Relaxed surfaces of Cu3Si (P63/mmc)

Miller indices refer to the conventional cell with roughly a = 5.1 Å, c = 4.1 Å. A slab's termination, or an adsorbate's site, needn't be the most stable one. Unless it was free, the lattice is the bulk crystal's, which may come from another functional.

A (11-20) slab (24 Cu and 8 Si atoms), relaxed in r2SCAN:
32
Lattice="4.1034 0 0 0 8.8672 0 0 0 24.363" pbc="T T F"
Cu 3.078 0.679 7.28
Cu 1.026 8.189 7.28
Si 1.026 1.571 8.158
Si 3.078 7.296 8.158
Cu 3.078 2.883 8.436
Cu 1.026 5.985 8.436
Cu 1.026 3.697 9.561
Cu 3.078 5.17 9.561
Cu 3.078 0.69 9.719
Cu 1.026 8.178 9.719
Cu 1.026 1.537 10.875
Si 3.078 2.966 10.898
Si 1.026 5.902 10.898
Cu 3.078 7.33 10.875
Cu 3.078 0.725 12.212
Cu 1.026 3.708 12.151
Cu 3.078 5.159 12.151
Cu 1.026 8.142 12.212
Si 1.026 1.468 13.465
Cu 3.078 2.896 13.488
Cu 1.026 5.971 13.488
Si 3.078 7.399 13.465
Cu 1.026 3.744 14.644
Cu 3.078 5.123 14.644
Cu 3.078 0.736 14.802
Cu 1.026 8.131 14.802
Cu 1.026 1.551 15.927
Cu 3.078 7.316 15.927
Si 3.078 2.862 16.205
Si 1.026 6.005 16.205
Cu 1.026 3.755 17.083
Cu 3.078 5.112 17.083

A (21-30) slab (42 Cu and 14 Si atoms), relaxed in r2SCAN:
56
Lattice="4.1034 0 0 0 13.5449 0 0 0 26.9734" pbc="T T F"
Cu 3.078 9.671 7.321
Cu 1.026 8.345 7.568
Si 1.026 10.726 7.986
Cu 3.078 12.029 8.069
Si 3.078 7.628 8.594
Cu 3.078 0.924 8.901
Cu 1.026 13.07 8.972
Cu 1.026 6.383 9.094
Si 1.026 1.947 9.7
Cu 3.078 3.287 9.678
Cu 3.078 10.107 9.727
Cu 1.026 8.761 9.965
Cu 3.078 5.762 10.339
Si 3.078 12.579 10.428
Cu 1.026 4.328 10.614
Cu 1.026 11.169 10.686
Cu 3.078 1.42 11.35
Cu 3.078 8.13 11.261
Cu 1.026 0.023 11.503
Si 1.026 6.718 11.516
Si 3.078 3.867 12.072
Cu 3.078 10.636 12.144
Cu 1.026 2.447 12.309
Cu 1.026 9.198 12.399
Cu 3.078 6.239 12.918
Cu 3.078 13.053 12.969
Cu 1.026 4.804 13.173
Si 1.026 11.659 13.194
Cu 3.078 1.969 13.8
Si 3.078 8.659 13.779
Cu 1.026 7.264 14.004
Cu 1.026 0.533 14.056
Cu 3.078 11.119 14.575
Cu 3.078 4.325 14.665
Cu 1.026 9.681 14.829
Si 1.026 2.905 14.901
Si 3.078 0.054 15.457
Cu 3.078 6.75 15.47
Cu 1.026 5.352 15.624
Cu 1.026 12.187 15.712
Cu 3.078 9.148 16.287
Cu 3.078 2.444 16.359
Si 1.026 7.738 16.545
Cu 1.026 1.011 16.634
Cu 3.078 11.556 17.008
Cu 1.026 10.21 17.247
Cu 1.026 3.485 17.295
Si 3.078 4.825 17.274
Cu 3.078 0.389 17.879
Cu 3.078 7.248 18.001
Cu 1.026 5.848 18.073
Si 1.026 12.689 18.379
Cu 1.026 8.288 18.904
Si 3.078 9.592 18.988
Cu 3.078 11.973 19.406
Cu 1.026 10.646 19.653
